Relaxed structures: Pb(111) on SrO-ended SrTiO3(001) (cubic perovskite structure)

The metal film is strained to fit the substrate, and the learned potential PET-MAD placed it. DFT then relaxed the substrate's upper half and the film's two nearest planes, with the rest of the film rigid.

The strained film alone (48 Pb atoms), relaxed in r2SCAN+rVV10:
48
Lattice="3.8971 7.7941 0 -11.6912 7.7941 0 0 0 32.9835" pbc="T T F"
Pb 0.633 4.726 18.448
Pb 0.272 1.487 18.462
Pb -2.64 3.434 18.463
Pb -5.559 5.382 18.478
Pb -2.298 6.676 18.472
Pb -8.452 7.33 18.466
Pb 0.931 7.977 18.466
Pb -5.2 8.622 18.467
Pb -1.994 9.914 18.467
Pb -8.147 10.58 18.455
Pb -4.915 11.877 18.474
Pb -7.813 13.836 18.454
Pb -1.667 1.676 21.23
Pb -4.566 3.633 21.229
Pb -1.331 4.931 21.206
Pb -7.517 5.583 21.246
Pb 1.903 6.214 21.218
Pb -4.268 6.873 21.233
Pb -10.427 7.522 21.222
Pb -1.016 8.179 21.242
Pb -7.184 8.828 21.227
Pb -3.929 10.13 21.212
Pb -10.105 10.761 21.219
Pb -6.87 12.073 21.217
Pb -0.357 3.25 24.294
Pb -3.28 5.199 24.294
Pb -0.032 6.498 24.294
Pb -6.202 7.147 24.294
Pb 3.215 7.797 24.294
Pb -2.955 8.446 24.294
Pb -9.125 9.096 24.294
Pb 0.293 9.745 24.294
Pb -5.878 10.395 24.294
Pb -2.63 11.694 24.294
Pb -8.801 12.343 24.294
Pb -5.553 13.642 24.294
Pb 0.509 1.518 27.154
Pb -2.414 3.467 27.154
Pb 0.834 4.766 27.154
Pb -5.337 5.415 27.154
Pb -2.089 6.714 27.154
Pb -8.259 7.364 27.154
Pb 1.159 8.013 27.154
Pb -5.012 8.663 27.154
Pb -1.764 9.962 27.154
Pb -7.935 10.611 27.154
Pb -4.687 11.91 27.154
Pb -7.61 13.859 27.154

The substrate's slab alone (72 O, 24 Sr and 24 Ti atoms), relaxed in r2SCAN+rVV10:
120
Lattice="3.8971 7.7941 0 -11.6912 7.7941 0 0 0 32.9835" pbc="T T F"
O -0.046 1.911 5.501
O -1.991 3.857 5.5
O 1.906 3.857 5.5
O -7.84 5.808 5.501
O -3.943 5.808 5.501
O -0.046 5.808 5.501
O -9.785 7.754 5.5
O -5.888 7.754 5.5
O -1.991 7.754 5.5
O 1.906 7.754 5.5
O -7.84 9.705 5.501
O -3.943 9.705 5.501
O -0.046 9.705 5.501
O -5.888 11.651 5.5
O -1.991 11.651 5.5
O -7.84 13.602 5.501
Ti -1.901 1.997 5.595
Ti -5.798 5.894 5.595
Ti -1.901 5.894 5.595
Ti 1.996 5.894 5.595
Ti -9.695 9.791 5.595
Ti -5.798 9.791 5.595
Ti -1.901 9.791 5.595
Ti -5.798 13.688 5.595
Sr -3.884 3.912 7.338
Sr 0.014 3.912 7.338
Sr -11.678 7.809 7.338
Sr -7.781 7.809 7.338
Sr -3.884 7.809 7.338
Sr 0.014 7.809 7.338
Sr -7.781 11.706 7.338
Sr -3.884 11.706 7.338
O -1.96 1.939 7.431
O -5.857 5.836 7.431
O -1.96 5.836 7.431
O 1.937 5.836 7.431
O -9.754 9.733 7.431
O -5.857 9.733 7.431
O -1.96 9.733 7.431
O -5.857 13.63 7.431
Ti -1.949 1.949 9.405
O 0 1.949 9.405
O -5.846 3.897 9.405
O -1.949 3.897 9.405
O 1.949 3.897 9.405
O -7.794 5.846 9.405
Ti -5.846 5.846 9.405
O -3.897 5.846 9.405
Ti -1.949 5.846 9.405
O 0 5.846 9.405
Ti 1.949 5.846 9.405
O -9.743 7.794 9.405
O -5.846 7.794 9.405
O -1.949 7.794 9.405
O 1.949 7.794 9.405
Ti -9.743 9.743 9.405
O -7.794 9.743 9.405
Ti -5.846 9.743 9.405
O -3.897 9.743 9.405
Ti -1.949 9.743 9.405
O 0 9.743 9.405
O -5.846 11.691 9.405
O -7.794 13.64 9.405
Ti -5.846 13.64 9.405
O -1.95 1.948 11.323
Sr -3.898 3.896 11.269
Sr -0.001 3.896 11.269
O -5.847 5.845 11.323
O -1.95 5.845 11.323
O 1.948 5.845 11.323
Sr -7.795 7.793 11.269
Sr -3.898 7.793 11.269
Sr -0.001 7.793 11.269
Sr 3.896 7.793 11.269
O -9.744 9.742 11.323
O -5.847 9.742 11.323
O -1.95 9.742 11.323
Sr -7.795 11.69 11.269
Sr -3.898 11.69 11.269
O -5.846 13.639 11.323
Ti -1.949 1.948 13.334
O -0.001 1.948 13.283
O -1.95 3.897 13.283
O 1.948 3.897 13.283
O -7.795 5.845 13.283
Ti -5.846 5.845 13.334
O -3.898 5.845 13.283
Ti -1.949 5.845 13.334
O -0.001 5.845 13.283
Ti 1.948 5.845 13.334
O -9.744 7.794 13.283
O -5.846 7.794 13.283
O -1.95 7.794 13.283
O 1.948 7.794 13.283
Ti -9.743 9.742 13.334
O -7.795 9.742 13.283
Ti -5.846 9.742 13.334
O -3.898 9.742 13.283
Ti -1.949 9.742 13.334
O -0.001 9.742 13.283
O -5.847 11.691 13.283
O -1.949 11.691 13.283
O -7.795 13.639 13.283
Ti -5.846 13.639 13.334
Sr -3.898 3.896 15.026
Sr -0.001 3.896 15.026
Sr -7.795 7.792 15.026
Sr -3.898 7.793 15.026
Sr -0.001 7.792 15.026
Sr 3.896 7.793 15.026
Sr -7.795 11.69 15.026
Sr -3.898 11.69 15.026
O -1.949 1.948 15.232
O -5.846 5.845 15.232
O -1.949 5.846 15.232
O 1.948 5.846 15.232
O -9.743 9.743 15.232
O -5.846 9.743 15.232
O -1.949 9.743 15.232
O -5.846 13.64 15.232

The strained film alone (48 Pb atoms), relaxed in r2SCAN+rVV10:
48
Lattice="3.8971 7.7941 0 -11.6912 7.7941 0 0 0 32.9835" pbc="T T F"
Pb -0.167 1.546 17.472
Pb -3.09 3.494 17.472
Pb 0.158 4.793 17.472
Pb -6.013 5.443 17.472
Pb -2.765 6.742 17.472
Pb -8.935 7.391 17.472
Pb 0.482 8.041 17.472
Pb -5.688 8.691 17.472
Pb -2.44 9.99 17.472
Pb -8.611 10.639 17.472
Pb -5.363 11.938 17.472
Pb -8.286 13.886 17.472
Pb -2.087 1.742 20.222
Pb 1.161 3.041 20.222
Pb -5.01 3.69 20.222
Pb -1.762 4.989 20.222
Pb -7.933 5.639 20.222
Pb 1.485 6.288 20.222
Pb -4.685 6.938 20.222
Pb -10.855 7.587 20.222
Pb -1.437 8.237 20.222
Pb -7.608 8.886 20.222
Pb -4.36 10.185 20.222
Pb -7.283 12.134 20.222
Pb -0.644 3.269 23.276
Pb -3.567 5.218 23.276
Pb -0.319 6.517 23.276
Pb -6.489 7.166 23.276
Pb 2.929 7.816 23.276
Pb -3.242 8.465 23.276
Pb -9.412 9.115 23.276
Pb 0.006 9.764 23.276
Pb -6.165 10.414 23.276
Pb -2.917 11.713 23.276
Pb -9.087 12.363 23.276
Pb -5.84 13.662 23.276
Pb 0.222 1.537 26.137
Pb -2.701 3.486 26.137
Pb 0.547 4.785 26.137
Pb -5.623 5.434 26.137
Pb -2.376 6.733 26.137
Pb -8.546 7.383 26.137
Pb 0.872 8.032 26.137
Pb -5.299 8.682 26.137
Pb -2.051 9.981 26.137
Pb -8.221 10.63 26.137
Pb -4.974 11.93 26.137
Pb -7.897 13.878 26.137
